Relaxed structures: P21/m TaSe3(001) on I-43d Sc4C3(110)

2 cells of TaSe3(001) on 2 of Sc4C3(110), with [010] along [001]; the film is strained by +3.0% and +2.3% in the plane and −0.7% along its normal. The learned potential PET-MAD placed the film on the substrate, for up to three pairs of terminations. DFT then relaxed up to 6 Å on each side of the interface, with the rest of the substrate held and the rest of the film rigid, and the same atoms of each slab alone.

The interface (54 C, 72 Sc, 48 Se and 16 Ta atoms), relaxed in r2SCAN+rVV10:
190
Lattice="4.1534 5.8738 0 -8.3068 5.8738 0 0 0 56" pbc="T T F"
Sc -2.844 3.033 6.744
Sc -4.921 8.907 6.744
Sc -5.584 5.035 7.104
Sc 0.646 5.035 7.104
C -0.816 3.442 7.226
C -2.892 9.315 7.226
C -5.887 7.149 7.883
C 0.343 7.149 7.883
C -3.681 4.554 8.279
C 2.549 4.554 8.279
Sc -8.104 6.019 8.522
Sc -1.874 6.019 8.522
Sc 1.414 2.843 9.11
Sc -0.663 8.717 9.11
Sc -1.598 3.063 9.211
Sc -3.675 8.937 9.211
Sc -4.972 6.176 9.664
Sc 1.259 6.176 9.664
C -6.831 4.885 9.992
C -0.601 4.885 9.992
C -0.565 1.365 10.307
C -2.642 7.239 10.307
C -5.715 8.434 11.048
C 0.515 8.434 11.048
Sc -2.888 4.703 11.215
Sc -4.965 10.576 11.215
Sc 0.237 3.838 11.726
Sc -7.077 6.736 11.657
Sc -0.847 6.736 11.657
Sc -1.839 9.712 11.726
Sc -1.868 1.763 12.198
Sc -3.945 7.637 12.198
C -4.673 5.507 12.324
C 1.558 5.507 12.324
C -1.557 4.405 12.959
C -3.634 10.279 12.959
C 0.519 1.836 13.595
C -1.557 7.709 13.595
Sc -3.945 3.232 13.72
Sc 2.285 3.232 13.72
Sc -5.817 5.874 14.231
Sc -2.702 5.874 14.231
Sc 0.413 5.874 14.231
Sc 3.528 5.874 14.231
Sc -0.83 3.232 14.742
Sc -2.906 9.106 14.742
C -2.596 1.836 14.867
C -4.673 7.709 14.867
C -4.673 4.405 15.503
C 1.558 4.405 15.503
C -7.788 5.507 16.139
C -1.558 5.507 16.139
Sc 1.247 1.763 16.264
Sc -0.83 7.637 16.264
Sc -2.906 3.816 16.774
Sc -3.945 6.753 16.774
Sc 2.285 6.753 16.774
Sc -4.983 9.689 16.774
Sc -6.022 4.7 17.285
Sc 0.208 4.7 17.285
C -0.519 2.57 17.41
C -2.596 8.444 17.41
C -5.711 7.342 18.046
C 0.519 7.342 18.046
C -3.634 4.772 18.682
C 2.596 4.772 18.682
Sc 0.209 0.295 18.807
Sc -1.868 6.169 18.807
Sc -1.664 2.937 19.318
Sc 1.451 2.937 19.318
Sc -3.741 8.811 19.318
Sc -0.625 8.811 19.318
Sc -4.983 6.169 19.829
Sc 1.247 6.169 19.829
C -6.749 4.772 19.954
C -0.519 4.772 19.954
C -0.519 1.468 20.59
C -2.596 7.342 20.59
C -3.634 2.57 21.226
C -5.711 8.444 21.226
Sc -2.906 4.7 21.351
Sc 3.324 4.7 21.351
Sc 0.208 3.816 21.861
Sc -7.06 6.753 21.861
Sc -0.83 6.753 21.861
Sc -1.868 9.689 21.861
Sc -1.868 1.763 22.372
Sc -3.945 7.637 22.372
C -4.673 5.507 22.497
C 1.558 5.507 22.497
C -1.557 4.405 23.133
C -3.634 10.279 23.133
C 0.519 1.836 23.769
C -1.557 7.709 23.769
Sc -3.954 3.227 23.904
Sc 2.288 3.238 23.91
Sc -2.71 5.883 24.322
Sc -5.791 5.863 24.426
Sc 3.504 5.857 24.398
Sc 0.41 5.846 24.479
Sc -0.844 3.203 24.934
Sc -2.909 9.143 24.864
C -4.628 7.702 24.999
C 1.479 7.706 25.128
C -4.697 4.379 25.753
C 1.572 4.359 25.762
C -1.482 5.5 26.137
C -3.4 11.187 26.091
Sc -7.069 7.598 26.338
Sc -0.894 7.725 26.376
Sc -2.835 3.793 26.846
Sc -4.91 9.58 26.879
Sc -3.901 6.773 26.958
Sc 2.157 6.866 27.195
C -0.671 2.606 27.301
C -8.119 5.75 27.277
C -1.669 5.776 27.547
Sc 0.171 4.452 27.642
Sc -5.934 4.513 27.73
C -2.806 8.527 27.753
C -5.68 7.587 28.033
C 0.34 8.276 28.207
Sc 0.637 1.314 29.053
Sc -1.359 7.207 29.09
Sc -4.334 8.409 29.521
Sc -2.617 3.059 29.799
Se 2.032 6.37 30.115
Se -0.05 3.66 30.423
Se -3.689 10.605 31.017
Se -4.535 4.383 31.199
Se -2.649 7.376 31.407
Se -6.023 7.548 31.354
Ta 2.09 4.335 31.927
Ta -0.28 1.208 31.971
Ta -2.106 9.482 33.115
Ta -4.425 6.265 33.151
Se 0.115 3.336 33.479
Se 1.955 6.331 33.453
Se -3.713 3.796 33.819
Se -4.681 8.931 33.808
Se -6.928 6.007 33.891
Se -1.77 6.822 33.883
Se -4.446 6.511 35.869
Se -2.369 9.448 35.869
Se 0.797 2.808 35.988
Se 2.874 5.745 35.988
Se -3.119 3.39 36.24
Se -1.042 6.327 36.24
Ta -6.987 6.114 36.576
Ta -4.911 9.051 36.576
Ta -2.843 5.394 37.94
Ta -0.766 8.331 37.94
Se -6.663 8.138 38.296
Se -4.586 11.075 38.296
Se -5.43 5.013 38.548
Se -3.353 7.949 38.548
Se -2.527 2.963 39.009
Se -0.451 5.9 39.009
Se -3.069 5.553 40.725
Se -0.992 8.49 40.725
Se -0.175 3.496 41.186
Se 1.902 6.433 41.186
Se -7.239 6.249 41.438
Se -5.162 9.186 41.438
Ta -2.756 3.126 41.797
Ta -0.679 6.062 41.797
Ta 1.38 2.406 43.155
Ta 3.457 5.343 43.155
Se -2.489 5.126 43.503
Se -0.413 8.063 43.503
Se -6.404 5.717 43.733
Se -4.327 8.654 43.733
Se -1.163 1.997 43.866
Se 0.914 4.934 43.866
Se 1.322 2.45 45.884
Se 3.399 5.387 45.884
Se -1.735 4.612 46.059
Se 0.342 7.549 46.059
Se -5.627 5.177 46.211
Se -3.551 8.113 46.211
Ta -1.22 2.047 46.599
Ta 0.857 4.984 46.599
Ta -5.387 7.209 47.873
Ta -3.31 10.146 47.873
Se -0.865 3.998 48.329
Se 1.212 6.934 48.329
Se 0.351 0.942 48.549
Se 2.428 3.879 48.549
Se -5.464 5.058 49.304
Se -3.387 7.995 49.304

The strained slab of P21/m TaSe3(001) alone (48 Se and 16 Ta atoms), relaxed in r2SCAN+rVV10:
64
Lattice="4.1534 5.8738 0 -8.3068 5.8738 0 0 0 32" pbc="T T F"
Se -0.057 3.259 6.514
Se 2.02 6.196 6.514
Se -5.888 7.384 7.286
Se -3.812 10.321 7.286
Se -4.731 4.364 7.51
Se -2.655 7.301 7.51
Ta -0.14 1.118 7.956
Ta 1.937 4.055 7.956
Ta -4.315 6.277 9.249
Ta -2.238 9.214 9.249
Se 0.09 3.151 9.621
Se 2.166 6.088 9.621
Se -3.815 3.724 9.833
Se -1.738 6.661 9.833
Se -6.868 5.877 9.976
Se -4.792 8.814 9.976
Se -4.418 6.349 12
Se -2.341 9.286 12
Se 0.825 2.646 12.119
Se 2.902 5.583 12.119
Se -3.091 3.228 12.371
Se -1.014 6.165 12.371
Ta -6.959 5.951 12.707
Ta -4.882 8.888 12.707
Ta -2.814 5.232 14.071
Ta -0.738 8.168 14.071
Se -6.635 7.976 14.427
Se -4.558 10.913 14.427
Se -5.402 4.85 14.679
Se -3.325 7.787 14.679
Se -2.499 2.801 15.14
Se -0.422 5.737 15.14
Se -3.041 5.391 16.856
Se -0.964 8.328 16.856
Se -0.147 3.334 17.317
Se 1.93 6.271 17.317
Se -7.211 6.087 17.569
Se -5.134 9.023 17.569
Ta -2.728 2.963 17.928
Ta -0.651 5.9 17.928
Ta 1.409 2.244 19.286
Ta 3.485 5.181 19.286
Se -2.461 4.964 19.634
Se -0.384 7.901 19.634
Se -6.376 5.555 19.864
Se -4.299 8.492 19.864
Se -1.135 1.835 19.997
Se 0.942 4.772 19.997
Se 1.35 2.288 22.015
Se 3.427 5.225 22.015
Se -1.707 4.45 22.19
Se 0.37 7.387 22.19
Se -5.599 5.014 22.341
Se -3.522 7.951 22.341
Ta -1.192 1.885 22.73
Ta 0.885 4.822 22.73
Ta -5.359 7.047 24.003
Ta -3.282 9.984 24.003
Se -0.837 3.835 24.46
Se 1.24 6.772 24.46
Se 0.379 0.78 24.68
Se 2.456 3.717 24.68
Se -5.436 4.896 25.435
Se -3.359 7.833 25.435

The interface (54 C, 72 Sc, 48 Se and 16 Ta atoms), relaxed in r2SCAN+rVV10:
190
Lattice="4.1534 5.8738 0 -8.3068 5.8738 0 0 0 57.6" pbc="T T F"
Sc 1.478 2.599 7.189
Sc -0.599 8.473 7.189
Sc -4.032 6.428 7.484
Sc 2.198 6.428 7.484
C -0.371 1.999 7.917
C -2.448 7.873 7.917
C -5.685 7.377 8.589
C 0.545 7.377 8.589
C -3.569 4.795 9.002
C 2.661 4.795 9.002
Sc -7.935 6.173 9.244
Sc -1.705 6.173 9.244
Sc -1.645 2.975 9.482
Sc -3.722 8.849 9.482
Sc 1.463 3.024 9.889
Sc -0.614 8.898 9.889
Sc -4.977 6.101 10.287
Sc 1.253 6.101 10.287
C -0.537 4.737 10.508
C -2.614 10.611 10.508
C -0.528 1.443 11.029
C -2.604 7.316 11.029
C -3.681 2.607 11.746
C -5.758 8.481 11.746
Sc -2.845 4.689 11.784
Sc -4.922 10.563 11.784
Sc 0.209 3.796 12.344
Sc -7.071 6.737 12.303
Sc -0.841 6.737 12.303
Sc -1.867 9.669 12.344
Sc -1.868 1.763 12.807
Sc -3.945 7.637 12.807
C -4.673 5.507 12.932
C 1.558 5.507 12.932
C -1.557 4.405 13.568
C -3.634 10.279 13.568
C 0.519 1.836 14.204
C -1.557 7.709 14.204
Sc -3.945 3.232 14.329
Sc 2.285 3.232 14.329
Sc -5.817 5.874 14.84
Sc -2.702 5.874 14.84
Sc 0.413 5.874 14.84
Sc 3.528 5.874 14.84
Sc -0.83 3.232 15.35
Sc -2.906 9.106 15.35
C -2.596 1.836 15.476
C -4.673 7.709 15.476
C -4.673 4.405 16.111
C 1.558 4.405 16.111
C -7.788 5.507 16.747
C -1.558 5.507 16.747
Sc 1.247 1.763 16.872
Sc -0.83 7.637 16.872
Sc -2.906 3.816 17.383
Sc -3.945 6.753 17.383
Sc 2.285 6.753 17.383
Sc -4.983 9.689 17.383
Sc -6.022 4.7 17.894
Sc 0.208 4.7 17.894
C -0.519 2.57 18.019
C -2.596 8.444 18.019
C -5.711 7.342 18.655
C 0.519 7.342 18.655
C -3.634 4.772 19.291
C 2.596 4.772 19.291
Sc 0.209 0.295 19.416
Sc -1.868 6.169 19.416
Sc -1.664 2.937 19.927
Sc 1.451 2.937 19.927
Sc -3.741 8.811 19.927
Sc -0.625 8.811 19.927
Sc -4.983 6.169 20.437
Sc 1.247 6.169 20.437
C -6.749 4.772 20.562
C -0.519 4.772 20.562
C -0.519 1.468 21.198
C -2.596 7.342 21.198
C -3.634 2.57 21.834
C -5.711 8.444 21.834
Sc -2.906 4.7 21.959
Sc 3.324 4.7 21.959
Sc 0.208 3.816 22.47
Sc -7.06 6.753 22.47
Sc -0.83 6.753 22.47
Sc -1.868 9.689 22.47
Sc -1.868 1.763 22.981
Sc -3.945 7.637 22.981
C -4.673 5.507 23.106
C 1.558 5.507 23.106
C -1.557 4.405 23.742
C -3.634 10.279 23.742
C 0.519 1.836 24.378
C -1.557 7.709 24.378
Sc -3.934 3.217 24.525
Sc -6.012 9.098 24.549
Sc -5.814 5.844 25.017
Sc 0.409 5.836 25.025
Sc -2.741 5.863 25.009
Sc 3.5 5.86 24.966
Sc -0.89 3.275 25.568
C -4.654 7.672 25.634
C 1.596 7.657 25.587
Sc -2.962 9.137 25.561
C -4.649 4.394 26.259
C 1.588 4.413 26.333
C -1.569 5.476 26.805
C -3.674 11.368 26.778
Sc 1.237 1.788 26.952
Sc -0.871 7.657 26.959
Sc 2.427 6.762 27.47
Sc -3.822 6.765 27.61
Sc -2.864 3.794 27.834
Sc -4.912 9.632 27.834
Sc -6.078 4.88 27.993
C -0.545 2.68 28.13
Sc 0.167 4.885 28.075
C -2.59 8.585 28.118
C -5.712 7.381 28.703
C 0.527 7.357 28.699
C -4.285 4.705 29.324
C 2.025 4.672 29.465
Sc 0.975 2.588 29.764
Sc -0.985 8.593 29.771
Sc 1.77 6.731 30.281
Sc -4.775 6.413 30.438
Se -5.379 9.923 31.149
Se -7.239 6.581 31.689
Se -1.488 2.633 32.29
Se 0.462 5.569 32.373
Se -2.801 5.734 32.466
Se -0.688 8.633 32.502
Ta 1.018 3.047 33.051
Ta 3.038 5.96 33.104
Ta -3.134 3.768 34.248
Ta -1.091 6.709 34.288
Se -5.329 9.704 34.495
Se -7.51 6.867 34.682
Se -3.658 6.319 34.921
Se -0.594 4.162 34.983
Se 1.479 7.103 34.994
Se -1.579 9.272 34.98
Se -3.017 3.675 37.014
Se -0.941 6.612 37.014
Se 0.047 1.504 37.133
Se 2.123 4.441 37.133
Se -4.344 6.796 37.385
Se -2.268 9.733 37.385
Ta -0.476 4.073 37.721
Ta 1.601 7.01 37.721
Ta -4.62 4.792 39.085
Ta -2.544 7.729 39.085
Se -0.8 2.048 39.441
Se 1.276 4.985 39.441
Se -2.033 5.174 39.693
Se 0.044 8.111 39.693
Se -4.936 7.223 40.154
Se -2.859 10.16 40.154
Se -4.394 4.633 41.871
Se -2.317 7.57 41.871
Se -7.288 6.69 42.331
Se -5.212 9.627 42.331
Se -0.224 3.937 42.583
Se 1.853 6.874 42.583
Ta -4.707 7.061 42.942
Ta -2.63 9.998 42.942
Ta -0.537 1.906 44.3
Ta 1.54 4.843 44.3
Se -4.974 5.06 44.648
Se -2.897 7.997 44.648
Se -1.059 4.469 44.878
Se 1.017 7.406 44.878
Se -6.3 8.189 45.011
Se -4.224 11.126 45.011
Se -0.478 1.862 47.029
Se 1.599 4.799 47.029
Se -5.728 5.574 47.204
Se -3.652 8.511 47.204
Se -1.836 5.01 47.356
Se 0.241 7.947 47.356
Ta -6.243 8.139 47.745
Ta -4.166 11.076 47.745
Ta -2.076 2.977 49.018
Ta 0 5.914 49.018
Se -6.598 6.189 49.474
Se -4.521 9.126 49.474
Se 0.492 3.37 49.694
Se 2.569 6.307 49.694
Se -1.999 5.128 50.449
Se 0.078 8.065 50.449
